Relaxed structures from a DFT study of Al(CH3)2Cl adsorbed on Al-terminated θ-CuAl2(001) precovered with 21.9 Cu per nm²

They can include metastable forms and reference structures, such as a clean host or a free molecule. Learned potentials proposed many of the starting structures, and made any amorphous part.

A slab (Al64Cu56), relaxed in rev-vdW-DF2 with the first 48 atoms held:
120
Lattice="12.0884 0 0 0 12.0884 0 0 0 22.5" pbc="T T F"
Al 3.979 0.957 6
Al 10.023 0.957 6
Al 0.957 2.065 6
Al 7.001 2.065 6
Al 5.088 3.979 6
Al 11.132 3.979 6
Al 2.065 5.088 6
Al 8.11 5.088 6
Al 3.979 7.001 6
Al 10.023 7.001 6
Al 0.957 8.11 6
Al 7.001 8.11 6
Al 5.088 10.023 6
Al 11.132 10.023 6
Al 2.065 11.132 6
Al 8.11 11.132 6
Cu 0 0 7.218
Cu 6.044 0 7.218
Cu 3.022 3.022 7.218
Cu 9.066 3.022 7.218
Cu 0 6.044 7.218
Cu 6.044 6.044 7.218
Cu 3.022 9.066 7.218
Cu 9.066 9.066 7.218
Al 2.065 0.957 8.435
Al 8.11 0.957 8.435
Al 5.088 2.065 8.435
Al 11.132 2.065 8.435
Al 0.957 3.979 8.435
Al 7.001 3.979 8.435
Al 3.979 5.088 8.435
Al 10.023 5.088 8.435
Al 2.065 7.001 8.435
Al 8.11 7.001 8.435
Al 5.088 8.11 8.435
Al 11.132 8.11 8.435
Al 0.957 10.023 8.435
Al 7.001 10.023 8.435
Al 3.979 11.132 8.435
Al 10.023 11.132 8.435
Cu 0 0 9.653
Cu 6.044 0 9.653
Cu 3.022 3.022 9.653
Cu 9.066 3.022 9.653
Cu 0 6.044 9.653
Cu 6.044 6.044 9.653
Cu 3.022 9.066 9.653
Cu 9.066 9.066 9.653
Al 2.059 5.066 10.665
Al 8.11 5.073 10.659
Al 5.074 10.09 10.696
Al 11.12 10.09 10.691
Al 5.153 3.948 10.778
Al 11.197 3.948 10.768
Al 0.984 8.131 10.822
Al 7.023 8.132 10.809
Al 2.134 11.169 10.816
Al 8.179 11.174 10.814
Al 4.021 0.968 10.893
Al 10.066 0.971 10.896
Al 1.01 2.055 10.888
Al 7.056 2.055 10.89
Al 4.01 6.996 10.931
Al 10.055 7.002 10.923
Cu 3.069 3.049 12.111
Cu 9.113 3.054 12.11
Cu 3.084 9.069 12.134
Cu 9.132 9.081 12.124
Cu 0.075 12.08 12.096
Cu 6.122 12.086 12.094
Cu 0.08 6.105 12.156
Cu 6.138 6.083 12.155
Cu 5.46 8.826 12.705
Cu 11.499 8.851 12.711
Cu 8.491 5.625 12.949
Cu 2.423 5.691 12.938
Al 2.191 0.991 13.333
Al 8.249 0.982 13.349
Al 7.382 10.344 13.336
Al 1.343 10.36 13.347
Al 5.105 1.859 13.36
Al 11.159 1.86 13.351
Al 4.584 4.57 13.382
Al 10.663 4.55 13.377
Al 4.185 11.089 13.423
Al 10.227 11.094 13.45
Al 1.102 3.693 13.522
Al 7.117 3.684 13.508
Al 7.372 7.712 13.723
Al 10.201 7.1 13.841
Al 1.27 7.746 13.809
Al 4.147 7.117 13.858
Cu 3.236 3.032 14.69
Cu 9.267 3.049 14.678
Cu 6.213 12.034 14.679
Cu 0.179 12.051 14.707
Cu 0.235 5.792 14.821
Cu 6.255 5.825 14.82
Cu 3.189 9.149 14.757
Cu 9.237 9.124 14.753
Cu 2.495 11.507 15.327
Cu 5.567 3.32 15.428
Cu 11.612 3.29 15.423
Cu 8.485 11.445 15.354
Cu 4.275 1.036 15.62
Cu 10.245 1.004 15.554
Cu 6.92 9.41 15.601
Cu 1.473 1.783 15.683
Cu 7.492 1.779 15.661
Cu 4.014 5.327 15.728
Cu 10.065 5.326 15.707
Cu 0.926 9.53 15.662
Cu 8.295 7.004 15.835
Cu 2.264 7.017 15.873
Cu 5.054 7.849 15.946
Cu 11.226 7.882 15.858
Cu 4.767 10.524 15.924
Cu 10.798 10.523 15.919
Cu 1.754 4.396 16.026
Cu 7.789 4.414 16.003

A slab (Al64Cu56), relaxed in rev-vdW-DF2 with the first 48 atoms held:
120
Lattice="12.0884 0 0 0 12.0884 0 0 0 22.5" pbc="T T F"
Al 3.979 0.957 6
Al 10.023 0.957 6
Al 0.957 2.065 6
Al 7.001 2.065 6
Al 5.088 3.979 6
Al 11.132 3.979 6
Al 2.065 5.088 6
Al 8.11 5.088 6
Al 3.979 7.001 6
Al 10.023 7.001 6
Al 0.957 8.11 6
Al 7.001 8.11 6
Al 5.088 10.023 6
Al 11.132 10.023 6
Al 2.065 11.132 6
Al 8.11 11.132 6
Cu 0 0 7.218
Cu 6.044 0 7.218
Cu 3.022 3.022 7.218
Cu 9.066 3.022 7.218
Cu 0 6.044 7.218
Cu 6.044 6.044 7.218
Cu 3.022 9.066 7.218
Cu 9.066 9.066 7.218
Al 2.065 0.957 8.435
Al 8.11 0.957 8.435
Al 5.088 2.065 8.435
Al 11.132 2.065 8.435
Al 0.957 3.979 8.435
Al 7.001 3.979 8.435
Al 3.979 5.088 8.435
Al 10.023 5.088 8.435
Al 2.065 7.001 8.435
Al 8.11 7.001 8.435
Al 5.088 8.11 8.435
Al 11.132 8.11 8.435
Al 0.957 10.023 8.435
Al 7.001 10.023 8.435
Al 3.979 11.132 8.435
Al 10.023 11.132 8.435
Cu 0 0 9.653
Cu 6.044 0 9.653
Cu 3.022 3.022 9.653
Cu 9.066 3.022 9.653
Cu 0 6.044 9.653
Cu 6.044 6.044 9.653
Cu 3.022 9.066 9.653
Cu 9.066 9.066 9.653
Al 8.071 5.056 10.649
Al 1.01 8.043 10.704
Al 5.01 10.065 10.736
Al 4.001 0.955 10.781
Al 10.025 0.976 10.824
Al 0.941 2.079 10.824
Al 5.098 3.951 10.838
Al 11.129 4.016 10.842
Al 2.026 5.069 10.849
Al 4.001 7.012 10.82
Al 10.075 7.087 10.756
Al 7.026 8.061 10.757
Al 8.127 11.13 10.814
Al 2.058 11.158 10.821
Al 7.033 2.045 10.859
Al 11.128 10.017 10.905
Cu 0.013 0.026 12.142
Cu 2.984 3.001 12.121
Cu 9.049 3.133 12.136
Cu 6.114 5.99 12.178
Cu 12.033 6.095 12.194
Cu 2.95 9.181 12.176
Cu 8.996 9.157 12.249
Cu 6.178 12.063 12.16
Cu 9.036 5.933 12.627
Cu 6.393 9.472 12.63
Cu 2.365 6.781 12.748
Cu 0.462 8.646 12.936
Al 4.631 1.527 13.334
Al 10.675 1.712 13.394
Al 1.508 1.525 13.541
Al 4.413 4.609 13.457
Al 7.612 1.624 13.645
Al 10.739 4.489 13.647
Al 1.465 4.563 13.628
Al 4.651 7.739 13.551
Al 4.444 10.701 13.563
Al 7.417 4.321 13.675
Al 7.526 7.553 13.745
Al 10.684 10.54 13.659
Al 1.607 10.791 13.668
Al 10.535 7.541 13.807
Al 7.941 11.045 13.758
Cu 3.152 2.903 14.834
Cu 2.535 8.663 14.786
Cu 5.922 5.942 14.909
Cu 11.957 0.201 15.011
Cu 3.277 0.29 14.992
Cu 5.762 2.842 15.007
Cu 3.157 6.19 15.043
Cu 5.846 0.104 15.142
Cu 9.457 0.511 15.109
Cu 12.05 2.942 15.057
Cu 8.922 9.12 15.136
Cu 6.339 9.522 15.146
Cu 9.015 5.816 15.163
Cu 0.082 9.224 15.292
Cu 9.467 3.157 15.377
Al 0.932 6.948 15.84
Cu 11.28 5.153 15.991
Cu 4.753 7.848 16.024
Cu 4.129 10.272 15.975
Cu 1.675 4.468 16.104
Cu 1.659 10.927 16.139
Cu 1.589 1.547 16.198
Cu 7.581 1.675 16.173
Cu 7.321 4.299 16.185
Cu 4.424 4.506 16.216
Cu 7.405 7.438 16.194
Cu 10.539 7.57 16.232
Cu 10.45 10.643 16.235
Cu 7.875 11.164 16.264

A slab (Al64Cu56), relaxed in rev-vdW-DF2 with the first 48 atoms held:
120
Lattice="12.0884 0 0 0 12.0884 0 0 0 22.5" pbc="T T F"
Al 3.979 0.957 6
Al 10.023 0.957 6
Al 0.957 2.065 6
Al 7.001 2.065 6
Al 5.088 3.979 6
Al 11.132 3.979 6
Al 2.065 5.088 6
Al 8.11 5.088 6
Al 3.979 7.001 6
Al 10.023 7.001 6
Al 0.957 8.11 6
Al 7.001 8.11 6
Al 5.088 10.023 6
Al 11.132 10.023 6
Al 2.065 11.132 6
Al 8.11 11.132 6
Cu 0 0 7.218
Cu 6.044 0 7.218
Cu 3.022 3.022 7.218
Cu 9.066 3.022 7.218
Cu 0 6.044 7.218
Cu 6.044 6.044 7.218
Cu 3.022 9.066 7.218
Cu 9.066 9.066 7.218
Al 2.065 0.957 8.435
Al 8.11 0.957 8.435
Al 5.088 2.065 8.435
Al 11.132 2.065 8.435
Al 0.957 3.979 8.435
Al 7.001 3.979 8.435
Al 3.979 5.088 8.435
Al 10.023 5.088 8.435
Al 2.065 7.001 8.435
Al 8.11 7.001 8.435
Al 5.088 8.11 8.435
Al 11.132 8.11 8.435
Al 0.957 10.023 8.435
Al 7.001 10.023 8.435
Al 3.979 11.132 8.435
Al 10.023 11.132 8.435
Cu 0 0 9.653
Cu 6.044 0 9.653
Cu 3.022 3.022 9.653
Cu 9.066 3.022 9.653
Cu 0 6.044 9.653
Cu 6.044 6.044 9.653
Cu 3.022 9.066 9.653
Cu 9.066 9.066 9.653
Al 2.067 5.074 10.656
Al 8.101 5.062 10.664
Al 5.077 10.089 10.688
Al 11.117 10.089 10.696
Al 5.152 3.949 10.767
Al 11.196 3.949 10.783
Al 0.978 8.132 10.805
Al 7.031 8.129 10.827
Al 2.135 11.176 10.813
Al 8.177 11.166 10.816
Al 4.022 0.972 10.897
Al 10.065 0.967 10.892
Al 1.012 2.055 10.891
Al 7.053 2.056 10.886
Al 4.009 7.002 10.922
Al 10.055 6.995 10.934
Cu 9.114 3.047 12.111
Cu 3.069 3.056 12.11
Cu 3.09 9.085 12.121
Cu 9.127 9.064 12.139
Cu 0.077 12.087 12.094
Cu 6.119 12.081 12.096
Cu 0.098 6.074 12.156
Cu 6.12 6.112 12.158
Cu 11.507 8.821 12.702
Cu 5.455 8.858 12.711
Cu 2.458 5.615 12.946
Cu 8.466 5.732 12.92
Al 8.228 0.997 13.328
Al 5.122 1.865 13.346
Al 1.339 10.341 13.332
Al 2.207 0.982 13.352
Al 11.148 1.861 13.363
Al 4.629 4.547 13.378
Al 10.612 4.58 13.387
Al 7.388 10.367 13.352
Al 10.227 11.087 13.415
Al 1.064 3.691 13.499
Al 7.161 3.714 13.526
Al 4.182 11.097 13.454
Al 1.345 7.704 13.699
Al 4.163 7.099 13.84
Al 7.295 7.76 13.84
Al 10.193 7.128 13.872
Cu 9.284 3.023 14.695
Cu 3.217 3.055 14.673
Cu 0.164 12.03 14.67
Cu 6.223 12.061 14.712
Cu 0.202 5.842 14.823
Cu 6.281 5.79 14.832
Cu 3.19 9.122 14.752
Cu 9.227 9.16 14.763
Cu 8.553 11.529 15.32
Cu 5.568 3.284 15.417
Cu 11.611 3.331 15.425
Cu 2.424 11.431 15.361
Cu 4.179 0.997 15.532
Cu 10.342 1.045 15.642
Cu 0.855 9.374 15.58
Cu 1.438 1.779 15.653
Cu 7.521 1.786 15.691
Cu 4.02 5.323 15.704
Cu 10.057 5.324 15.742
Cu 6.978 9.567 15.682
Cu 2.249 7.002 15.825
Cu 5.205 7.9 15.839
Cu 8.316 7.019 15.887
Cu 4.747 10.528 15.917
Cu 10.813 10.527 15.928
Cu 1.738 4.42 15.995
Cu 7.801 4.391 16.032
Cu 11.052 7.846 15.981

A slab (Al64Cu56), relaxed in rev-vdW-DF2 with the first 48 atoms held:
120
Lattice="12.0884 0 0 0 12.0884 0 0 0 22.5" pbc="T T F"
Al 3.979 0.957 6
Al 10.023 0.957 6
Al 0.957 2.065 6
Al 7.001 2.065 6
Al 5.088 3.979 6
Al 11.132 3.979 6
Al 2.065 5.088 6
Al 8.11 5.088 6
Al 3.979 7.001 6
Al 10.023 7.001 6
Al 0.957 8.11 6
Al 7.001 8.11 6
Al 5.088 10.023 6
Al 11.132 10.023 6
Al 2.065 11.132 6
Al 8.11 11.132 6
Cu 0 0 7.218
Cu 6.044 0 7.218
Cu 3.022 3.022 7.218
Cu 9.066 3.022 7.218
Cu 0 6.044 7.218
Cu 6.044 6.044 7.218
Cu 3.022 9.066 7.218
Cu 9.066 9.066 7.218
Al 2.065 0.957 8.435
Al 8.11 0.957 8.435
Al 5.088 2.065 8.435
Al 11.132 2.065 8.435
Al 0.957 3.979 8.435
Al 7.001 3.979 8.435
Al 3.979 5.088 8.435
Al 10.023 5.088 8.435
Al 2.065 7.001 8.435
Al 8.11 7.001 8.435
Al 5.088 8.11 8.435
Al 11.132 8.11 8.435
Al 0.957 10.023 8.435
Al 7.001 10.023 8.435
Al 3.979 11.132 8.435
Al 10.023 11.132 8.435
Cu 0 0 9.653
Cu 6.044 0 9.653
Cu 3.022 3.022 9.653
Cu 9.066 3.022 9.653
Cu 0 6.044 9.653
Cu 6.044 6.044 9.653
Cu 3.022 9.066 9.653
Cu 9.066 9.066 9.653
Al 5.048 10.054 10.649
Al 1.988 5.046 10.736
Al 10.076 7.067 10.704
Al 10.007 0.943 10.824
Al 7.003 2.046 10.824
Al 0.979 2.067 10.781
Al 5.105 3.981 10.814
Al 11.125 3.953 10.821
Al 4.004 7.049 10.757
Al 7.052 8.024 10.756
Al 0.979 8.098 10.82
Al 11.093 10.041 10.849
Al 8.107 11.095 10.842
Al 2.075 11.159 10.838
Al 4.011 0.978 10.859
Al 8.106 5.093 10.905
Cu 12.051 0.021 12.121
Cu 9.08 2.996 12.142
Cu 6.027 11.977 12.137
Cu 3.156 3.048 12.16
Cu 12.016 5.929 12.176
Cu 5.974 5.955 12.249
Cu 9.011 9.015 12.194
Cu 3.092 9.121 12.178
Cu 3.371 5.639 12.63
Cu 6.014 9.178 12.627
Cu 11.431 8.329 12.748
Cu 9.528 6.463 12.936
Al 1.609 1.495 13.333
Al 7.654 1.311 13.394
Al 10.575 1.497 13.541
Al 1.391 10.502 13.457
Al 4.59 1.399 13.645
Al 1.422 4.41 13.563
Al 1.629 7.372 13.55
Al 10.531 10.548 13.628
Al 7.718 10.622 13.647
Al 10.673 4.319 13.668
Al 7.662 4.57 13.659
Al 4.505 7.557 13.745
Al 4.395 10.789 13.675
Al 4.919 4.067 13.758
Al 7.513 7.57 13.807
Cu 0.131 0.119 14.834
Cu 11.602 6.448 14.786
Cu 2.901 9.168 14.909
Cu 2.74 0.181 15.007
Cu 0.255 2.732 14.992
Cu 8.935 2.821 15.012
Cu 0.135 8.921 15.043
Cu 9.028 0.081 15.057
Cu 6.436 2.512 15.109
Cu 2.825 2.918 15.14
Cu 3.317 5.589 15.146
Cu 5.9 5.991 15.136
Cu 5.994 9.295 15.163
Cu 9.15 5.887 15.293
Cu 6.445 11.954 15.376
Al 9.999 8.163 15.841
Cu 1.107 4.839 15.975
Cu 1.731 7.263 16.024
Cu 8.259 9.957 15.99
Cu 10.727 4.184 16.139
Cu 10.742 10.643 16.104
Cu 4.56 1.348 16.172
Cu 10.656 1.475 16.198
Cu 7.429 4.469 16.235
Cu 7.518 7.54 16.232
Cu 4.383 7.673 16.194
Cu 1.403 10.604 16.216
Cu 4.299 10.812 16.185
Cu 4.854 3.948 16.263

A slab (Al65C2ClCu56H6), relaxed in rev-vdW-DF2 with the first 48 atoms held:
130
Lattice="12.0884 0 0 0 12.0884 0 0 0 27.5" pbc="T T F"
Al 3.979 0.957 6
Al 10.023 0.957 6
Al 0.957 2.065 6
Al 7.001 2.065 6
Al 5.088 3.979 6
Al 11.132 3.979 6
Al 2.065 5.088 6
Al 8.11 5.088 6
Al 3.979 7.001 6
Al 10.023 7.001 6
Al 0.957 8.11 6
Al 7.001 8.11 6
Al 5.088 10.023 6
Al 11.132 10.023 6
Al 2.065 11.132 6
Al 8.11 11.132 6
Cu 0 0 7.218
Cu 6.044 0 7.218
Cu 3.022 3.022 7.218
Cu 9.066 3.022 7.218
Cu 0 6.044 7.218
Cu 6.044 6.044 7.218
Cu 3.022 9.066 7.218
Cu 9.066 9.066 7.218
Al 2.065 0.957 8.435
Al 8.11 0.957 8.435
Al 5.088 2.065 8.435
Al 11.132 2.065 8.435
Al 0.957 3.979 8.435
Al 7.001 3.979 8.435
Al 3.979 5.088 8.435
Al 10.023 5.088 8.435
Al 2.065 7.001 8.435
Al 8.11 7.001 8.435
Al 5.088 8.11 8.435
Al 11.132 8.11 8.435
Al 0.957 10.023 8.435
Al 7.001 10.023 8.435
Al 3.979 11.132 8.435
Al 10.023 11.132 8.435
Cu 0 0 9.653
Cu 6.044 0 9.653
Cu 3.022 3.022 9.653
Cu 9.066 3.022 9.653
Cu 0 6.044 9.653
Cu 6.044 6.044 9.653
Cu 3.022 9.066 9.653
Cu 9.066 9.066 9.653
Al 5.08 10.027 10.605
Al 8.138 5.087 10.72
Al 11.158 10.038 10.731
Al 10.025 0.959 10.824
Al 6.983 2.064 10.827
Al 11.164 3.98 10.783
Al 2.047 5.04 10.799
Al 4.039 6.987 10.791
Al 7.014 8.105 10.81
Al 2.115 11.147 10.843
Al 8.143 11.122 10.83
Al 4 0.949 10.872
Al 0.952 2.043 10.858
Al 5.077 3.931 10.865
Al 10.07 7.031 10.891
Al 1.098 8.056 10.86
Cu 2.952 2.943 12.123
Cu 9.114 3.057 12.114
Cu 9.123 9.069 12.148
Cu 6.051 11.941 12.108
Cu 12.082 12.073 12.066
Cu 6.136 5.885 12.16
Cu 0.026 6.055 12.168
Cu 3.23 9.073 12.163
Cu 11.526 8.559 12.622
Cu 2.487 6.655 12.683
Cu 5.794 9.48 12.799
Cu 8.535 5.365 13.139
Al 7.996 1.095 13.173
Al 1.221 10.228 13.261
Al 10.856 1.568 13.435
Al 4.986 1.779 13.395
Al 6.857 3.675 13.425
Al 4.192 4.815 13.402
Al 1.687 1.065 13.547
Al 10.827 4.379 13.531
Al 7.417 7.602 13.488
Al 3.877 11.137 13.457
Al 7.846 10.533 13.647
Al 1.43 4.5 13.652
Al 10.551 10.683 13.675
Al 4.566 7.617 13.81
Al 10.085 7.051 13.876
Al 0.728 7.385 14.319
Cu 3.021 2.883 14.559
Cu 6.021 11.783 14.607
Cu 9.211 2.884 14.739
Cu 5.957 5.873 14.839
Cu 2.69 8.871 14.863
Cu 9.312 0.372 15.09
Cu 0.023 2.939 15.106
Cu 11.928 0.115 15.199
Cu 2.828 6.128 15.157
Cu 8.983 8.927 15.152
Cu 6.413 8.911 15.276
Cu 7.066 1.767 15.426
Cu 5.229 3.451 15.352
Cu 0.25 9.606 15.428
Cu 2.188 11.287 15.359
Cu 4.102 0.848 15.545
Cu 9.902 5.155 15.683
Cu 8.1 6.764 15.741
Cu 7.556 4.307 15.804
Cu 0.225 5.407 15.751
Cu 4.47 10.311 15.82
Cu 1.74 1.505 16.072
Cu 10.889 7.588 16.096
Cu 7.717 10.895 16.129
Cu 4.464 7.68 16.281
Cu 10.291 10.55 16.266
Cu 2.18 4.048 16.454
Cu 1.314 7.617 16.621
Al 3.146 6.052 17.713
H 5.465 7.755 18.012
H 2.305 3.35 18.336
C 4.908 6.847 18.344
H 5.653 6.037 18.353
H 3.996 3.773 18.639
C 2.988 4.204 18.555
Cl 1.607 7.311 18.856
H 4.619 7.101 19.378
H 2.648 4.535 19.552

A slab (Al65C2ClCu56H6), relaxed in rev-vdW-DF2 with the first 48 atoms held:
130
Lattice="12.0884 0 0 0 12.0884 0 0 0 27.5" pbc="T T F"
Al 3.979 0.957 6
Al 10.023 0.957 6
Al 0.957 2.065 6
Al 7.001 2.065 6
Al 5.088 3.979 6
Al 11.132 3.979 6
Al 2.065 5.088 6
Al 8.11 5.088 6
Al 3.979 7.001 6
Al 10.023 7.001 6
Al 0.957 8.11 6
Al 7.001 8.11 6
Al 5.088 10.023 6
Al 11.132 10.023 6
Al 2.065 11.132 6
Al 8.11 11.132 6
Cu 0 0 7.218
Cu 6.044 0 7.218
Cu 3.022 3.022 7.218
Cu 9.066 3.022 7.218
Cu 0 6.044 7.218
Cu 6.044 6.044 7.218
Cu 3.022 9.066 7.218
Cu 9.066 9.066 7.218
Al 2.065 0.957 8.435
Al 8.11 0.957 8.435
Al 5.088 2.065 8.435
Al 11.132 2.065 8.435
Al 0.957 3.979 8.435
Al 7.001 3.979 8.435
Al 3.979 5.088 8.435
Al 10.023 5.088 8.435
Al 2.065 7.001 8.435
Al 8.11 7.001 8.435
Al 5.088 8.11 8.435
Al 11.132 8.11 8.435
Al 0.957 10.023 8.435
Al 7.001 10.023 8.435
Al 3.979 11.132 8.435
Al 10.023 11.132 8.435
Cu 0 0 9.653
Cu 6.044 0 9.653
Cu 3.022 3.022 9.653
Cu 9.066 3.022 9.653
Cu 0 6.044 9.653
Cu 6.044 6.044 9.653
Cu 3.022 9.066 9.653
Cu 9.066 9.066 9.653
Al 11.1 10.043 10.636
Al 2.062 5.079 10.681
Al 7.103 8.021 10.747
Al 4.017 0.988 10.812
Al 10.061 1 10.796
Al 0.983 2.053 10.848
Al 5.104 3.96 10.834
Al 11.149 3.954 10.813
Al 8.085 5.046 10.802
Al 10.026 7.008 10.829
Al 0.94 8.175 10.826
Al 8.116 11.142 10.822
Al 2.14 11.156 10.781
Al 7.002 2.049 10.881
Al 3.968 7.005 10.862
Al 5.162 9.974 10.858
Cu 9.055 2.973 12.114
Cu 3.049 3.095 12.135
Cu 5.954 5.988 12.128
Cu 0.077 6.107 12.107
Cu 3.099 9.107 12.105
Cu 0.149 12.059 12.098
Cu 6.056 12.066 12.121
Cu 9.065 9.093 12.226
Cu 8.338 6.671 12.768
Cu 11.716 9.63 12.894
Al 9.897 11.458 12.924
Cu 2.502 5.656 13.022
Cu 6.341 8.456 12.986
Al 0.794 3.846 13.058
Al 10.283 4.851 13.277
Al 4.671 1.54 13.391
Al 7.37 4.275 13.445
Al 1.883 1.307 13.454
Al 10.95 1.912 13.454
Al 7.692 1.423 13.572
Al 10.584 7.546 13.638
Al 1.383 7.85 13.595
Al 7.459 10.574 13.63
Al 1.823 10.656 13.609
Al 4.511 4.393 13.742
Al 4.191 7.359 13.724
Al 4.664 10.426 13.665
Cu 11.851 11.876 14.507
Cu 6.324 6.221 14.552
Cu 0.113 5.934 14.723
Cu 9.208 3.253 14.843
Cu 9.831 9.725 14.77
Cu 3.372 0.042 15.011
Cu 5.953 2.791 15.034
Cu 6.053 0.217 15.098
Al 8.051 8.058 15.088
Cu 11.651 3.572 15.215
Cu 1.99 4.196 15.215
Cu 9.068 5.816 15.151
Cu 8.872 11.95 15.198
Cu 0.252 9.204 15.304
Cu 2.959 9.154 15.273
Cu 2.474 6.656 15.45
Cu 5.568 8.53 15.385
Cu 3.579 2.438 15.507
Cu 1.143 1.669 15.743
Cu 10.586 1.421 15.941
Cu 10.506 7.668 16.024
Cu 7.31 4.417 16.095
Cu 4.704 4.786 16.117
Cu 7.275 10.255 16.052
Cu 7.866 1.8 16.189
Cu 1.444 11.168 16.156
Cu 4.756 10.566 16.288
Cu 10.938 11.018 16.515
Cu 6.78 6.753 16.827
Cl 3.439 6.229 17.602
Al 4.915 8.123 17.753
H 7.39 6.636 18.733
H 2.912 9.46 18.698
C 6.463 7.243 18.868
C 3.944 9.273 19.033
H 4.429 10.25 19.191
H 6.813 8.171 19.349
H 5.861 6.666 19.587
H 3.896 8.764 20.012

A slab (Al65C2ClCu56H6), relaxed in rev-vdW-DF2 with the first 48 atoms held:
130
Lattice="12.0884 0 0 0 12.0884 0 0 0 27.5" pbc="T T F"
Al 3.979 0.957 6
Al 10.023 0.957 6
Al 0.957 2.065 6
Al 7.001 2.065 6
Al 5.088 3.979 6
Al 11.132 3.979 6
Al 2.065 5.088 6
Al 8.11 5.088 6
Al 3.979 7.001 6
Al 10.023 7.001 6
Al 0.957 8.11 6
Al 7.001 8.11 6
Al 5.088 10.023 6
Al 11.132 10.023 6
Al 2.065 11.132 6
Al 8.11 11.132 6
Cu 0 0 7.218
Cu 6.044 0 7.218
Cu 3.022 3.022 7.218
Cu 9.066 3.022 7.218
Cu 0 6.044 7.218
Cu 6.044 6.044 7.218
Cu 3.022 9.066 7.218
Cu 9.066 9.066 7.218
Al 2.065 0.957 8.435
Al 8.11 0.957 8.435
Al 5.088 2.065 8.435
Al 11.132 2.065 8.435
Al 0.957 3.979 8.435
Al 7.001 3.979 8.435
Al 3.979 5.088 8.435
Al 10.023 5.088 8.435
Al 2.065 7.001 8.435
Al 8.11 7.001 8.435
Al 5.088 8.11 8.435
Al 11.132 8.11 8.435
Al 0.957 10.023 8.435
Al 7.001 10.023 8.435
Al 3.979 11.132 8.435
Al 10.023 11.132 8.435
Cu 0 0 9.653
Cu 6.044 0 9.653
Cu 3.022 3.022 9.653
Cu 9.066 3.022 9.653
Cu 0 6.044 9.653
Cu 6.044 6.044 9.653
Cu 3.022 9.066 9.653
Cu 9.066 9.066 9.653
Al 11.12 10.028 10.599
Al 2.095 5.091 10.735
Al 5.116 10.034 10.727
Al 3.981 0.958 10.82
Al 0.937 2.064 10.823
Al 5.118 3.981 10.788
Al 8.082 5.032 10.808
Al 10.075 6.98 10.789
Al 0.968 8.106 10.803
Al 2.1 11.122 10.826
Al 8.157 11.141 10.849
Al 10.04 0.945 10.868
Al 6.991 2.04 10.859
Al 11.116 3.928 10.866
Al 4.032 7.035 10.881
Al 7.147 8.05 10.861
Cu 8.985 2.935 12.125
Cu 3.064 3.059 12.112
Cu 3.084 9.064 12.147
Cu 0.004 11.937 12.11
Cu 6.04 12.063 12.068
Cu 0.079 5.882 12.158
Cu 6.067 6.053 12.178
Cu 9.273 9.07 12.16
Cu 5.495 8.564 12.625
Cu 8.525 6.651 12.689
Cu 11.843 9.473 12.778
Al 1.946 1.101 13.176
Cu 2.46 5.348 13.181
Al 7.28 10.219 13.282
Al 4.805 1.567 13.422
Al 11.013 1.754 13.401
Al 0.786 3.654 13.405
Al 10.217 4.808 13.405
Al 4.775 4.381 13.537
Al 1.361 7.604 13.482
Al 9.924 11.108 13.478
Al 7.734 1.047 13.551
Al 1.804 10.552 13.624
Al 7.475 4.511 13.692
Al 4.511 10.682 13.674
Al 4.027 7.057 13.841
Al 10.602 7.625 13.8
Al 6.772 7.388 14.332
Cu 9.06 2.864 14.558
Cu 12.06 11.765 14.615
Cu 3.149 2.894 14.728
Cu 11.99 5.851 14.804
Cu 8.732 8.845 14.947
Cu 3.285 0.387 15.09
Cu 6.058 2.914 15.092
Cu 2.932 8.939 15.113
Cu 5.885 0.112 15.192
Cu 8.886 6.164 15.178
Cu 0.381 8.992 15.238
Cu 11.269 3.427 15.346
Cu 1.025 1.749 15.437
Cu 6.294 9.598 15.444
Cu 8.229 11.277 15.378
Cu 10.143 0.834 15.557
Cu 3.776 5.204 15.644
Cu 6.176 5.413 15.732
Cu 1.482 4.305 15.8
Cu 1.978 6.811 15.765
Cu 10.503 10.316 15.854
Cu 7.782 1.496 16.084
Cu 4.793 7.604 16.08
Cu 1.698 10.928 16.127
Cu 10.637 7.664 16.25
Cu 4.244 10.544 16.259
Cu 8.119 4.055 16.388
Cu 7.256 7.56 16.671
Al 9.078 6.375 17.741
H 11.618 7.715 18.004
C 10.918 6.938 18.388
H 11.516 6.02 18.482
Cl 8.786 4.316 18.601
H 6.705 7.982 18.594
C 7.722 7.569 18.77
H 8.327 8.411 19.139
H 10.66 7.309 19.395
H 7.56 6.846 19.587
